Relaxed structures: Fm-3m Xe(110) on I-42d CuGaS2(110)

3 cells of Xe(110) on 2 of CuGaS2(110), with [1-1-2] along [1-10]; the film is strained by +0.1% and −1.3% in the plane and +0.8% along its normal. The learned potential PET-MAD placed the film on the substrate, for up to three pairs of terminations. DFT then relaxed up to 6 Å on each side of the interface, with the rest of the substrate held and the rest of the film rigid, and the same atoms of each slab alone.

The interface (Cu24Ga24S48Xe27), relaxed in r2SCAN+rVV10:
123
Lattice="4.3727 6.0972 0 -8.5019 6.0972 0 0 0 56" pbc="T T F"
S -3.189 2.337 6.93
S -5.254 8.434 6.93
S -7.486 5.406 7.254
S -1.048 5.406 7.254
Cu -1.369 3.237 7.783
Ga -5.573 6.471 7.775
Ga 0.864 6.471 7.775
Cu -3.434 9.334 7.783
Cu -6.149 8.968 8.951
Cu 0.289 8.968 8.951
S -4.242 5.25 9.13
S 2.195 5.25 9.13
Ga -2.126 6.092 9.127
Ga 4.312 6.092 9.127
S 0.088 2.283 9.162
S -1.976 8.38 9.162
S -3.174 2.287 10.996
Ga -1.013 3.061 11.006
S -7.455 5.346 11.013
S -1.018 5.346 11.013
Cu -5.294 6.093 10.991
Cu 1.143 6.093 10.991
S -5.239 8.384 10.996
Ga -3.078 9.158 11.006
Cu 0 0 12.882
S 0.029 2.285 12.884
Ga -4.251 3.049 12.882
Ga 2.186 3.049 12.882
S -4.22 5.337 12.88
S 2.218 5.337 12.88
Cu -2.065 6.097 12.882
S -2.035 8.382 12.884
S -3.187 2.288 14.76
Cu -1.032 3.049 14.758
S -1.003 5.334 14.756
Ga -5.283 6.097 14.758
Ga 1.154 6.097 14.758
S -5.252 8.385 14.76
Cu -3.097 9.146 14.758
S -3.067 11.431 14.756
Ga 0 0 16.634
S 0.031 2.288 16.632
Cu -4.251 3.049 16.634
Cu 2.186 3.049 16.634
S -4.221 5.334 16.635
S 2.216 5.334 16.635
Ga -2.065 6.097 16.634
S -2.033 8.385 16.632
Ga -1.032 3.049 18.509
S -7.438 5.337 18.511
S -1.001 5.337 18.511
Cu -5.283 6.097 18.509
Cu 1.154 6.097 18.509
S -5.254 8.382 18.508
S 1.183 8.382 18.508
Ga -3.097 9.146 18.509
Cu 0 0 20.385
S 0.029 2.285 20.387
Ga -4.251 3.049 20.385
Ga 2.186 3.049 20.385
S -4.22 5.337 20.384
S 2.218 5.337 20.384
Cu -2.065 6.097 20.385
S -2.035 8.382 20.387
S -3.187 2.288 22.263
Cu -1.032 3.049 22.261
S -1.003 5.334 22.259
Ga -5.283 6.097 22.261
Ga 1.154 6.097 22.261
S -5.252 8.385 22.263
Cu -3.097 9.146 22.261
S -3.067 11.431 22.259
S 0.021 2.294 24.122
Ga -8.477 6.108 24.135
Ga -2.041 6.106 24.136
S -2.046 8.391 24.125
Cu 2.181 3.041 24.152
S -4.202 5.336 24.152
S 2.238 5.338 24.153
Cu 0.115 9.136 24.152
Ga -1.076 3.031 26.013
S -7.375 5.323 25.988
S -0.931 5.319 25.983
S -5.262 8.293 26.011
S 1.175 8.289 26.01
Ga -3.141 9.134 26.015
Cu -5.131 5.937 26.214
Cu 1.315 5.931 26.219
Ga -4.517 3.408 27.385
Ga 1.913 3.394 27.393
Cu 4.046 6.236 27.407
Cu -2.365 6.262 27.398
S -0.009 2.321 27.879
S -2.07 8.442 27.886
S -4.198 5.385 28.215
S 2.212 5.369 28.235
Xe -2.632 11.115 31.05
Xe -0.953 6.929 31.216
Xe 0.362 2.979 31.574
Xe -3.324 3.965 33.411
Xe -4.565 8.021 33.475
Xe 2.525 6.007 33.578
Xe -6.788 4.98 35.71
Xe -1.075 6.982 35.733
Xe 0.313 2.932 35.788
Xe -3.238 3.938 37.906
Xe 2.511 5.97 37.906
Xe -4.615 8.003 37.906
Xe 0.324 2.922 40.087
Xe -6.801 4.954 40.087
Xe -1.052 6.987 40.087
Xe -3.238 3.938 42.268
Xe 2.511 5.97 42.268
Xe -4.615 8.003 42.268
Xe 0.317 2.919 44.49
Xe -6.809 4.951 44.49
Xe -1.059 6.983 44.49
Xe -3.25 3.937 46.692
Xe 2.499 5.969 46.692
Xe -4.626 8.001 46.692
Xe 0.325 2.967 48.978
Xe -6.801 4.999 48.978
Xe -1.051 7.032 48.978

The strained slab of Fm-3m Xe(110) alone (Xe27), relaxed in r2SCAN+rVV10:
27
Lattice="4.3727 6.0972 0 -8.5019 6.0972 0 0 0 32" pbc="T T F"
Xe 0.315 2.911 7.113
Xe -6.813 4.964 7.13
Xe -1.046 6.995 7.112
Xe -3.243 3.945 9.364
Xe 2.496 5.965 9.396
Xe -4.615 8.018 9.402
Xe 0.31 2.915 11.593
Xe -6.795 4.955 11.594
Xe -1.049 6.978 11.595
Xe -3.237 3.932 13.815
Xe 2.512 5.965 13.815
Xe -4.613 7.997 13.815
Xe 0.326 2.916 15.997
Xe -6.799 4.948 15.997
Xe -1.05 6.981 15.997
Xe -3.237 3.932 18.178
Xe 2.512 5.965 18.178
Xe -4.613 7.997 18.178
Xe 0.319 2.913 20.4
Xe -6.807 4.945 20.4
Xe -1.058 6.978 20.4
Xe -3.248 3.931 22.602
Xe 2.501 5.963 22.602
Xe -4.625 7.995 22.602
Xe 0.327 2.961 24.888
Xe -6.799 4.994 24.888
Xe -1.05 7.026 24.888
